Relaxed structures from a DFT study of a stack of MoSe2, WSe2 and MoSe2 (bottom to top) in AbA BcB AbA stacking; sites lettered from the bottom, anions in capitals, strained to a common lattice

They can include metastable forms, forms that only their symmetry keeps from distorting, and reference structures, such as a clean host or a free molecule. Many lattices were held, and may come from another functional.

A free-standing sheet (2 Mo, 6 Se and 1 W atoms), relaxed in r2SCAN+rVV10:
9
Lattice="2.8601 -1.6513 0 2.8601 1.6513 0 0 0 31" pbc="T T F"
Se 0 0 7.24
Mo 1.907 0 8.9
Se 0 0 10.562
Se 1.907 0 13.832
W 3.813 0 15.5
Se 1.907 0 17.168
Se 0 0 20.438
Mo 1.907 0 22.1
Se 0 0 23.76

A free-standing sheet (2 Mo, 6 Se and 1 W atoms), relaxed in rev-vdW-DF2:
9
Lattice="2.8541 -1.6478 0 2.8541 1.6478 0 0 0 31" pbc="T T F"
Se 0 0 7.282
Mo 1.903 0 8.959
Se 0 0 10.639
Se 1.903 0 13.811
W 3.805 0 15.5
Se 1.903 0 17.189
Se 0 0 20.361
Mo 1.903 0 22.041
Se 0 0 23.718

A free-standing sheet (2 Mo, 6 Se and 1 W atoms), relaxed in optB86b-vdW:
9
Lattice="2.8518 -1.6465 0 2.8518 1.6465 0 0 0 31" pbc="T T F"
Se 0 0 7.268
Mo 1.901 0 8.945
Se 0 0 10.626
Se 1.901 0 13.81
W 3.802 0 15.5
Se 1.901 0 17.19
Se 0 0 20.374
Mo 1.901 0 22.055
Se 0 0 23.732

A free-standing sheet (2 Mo, 6 Se and 1 W atoms), relaxed in LDA:
9
Lattice="2.812 -1.6235 0 2.812 1.6235 0 0 0 31" pbc="T T F"
Se 0 0 7.436
Mo 1.875 0 9.096
Se 0 0 10.76
Se 1.875 0 13.825
W 3.749 0 15.5
Se 1.875 0 17.175
Se 0 0 20.24
Mo 1.875 0 21.904
Se 0 0 23.564
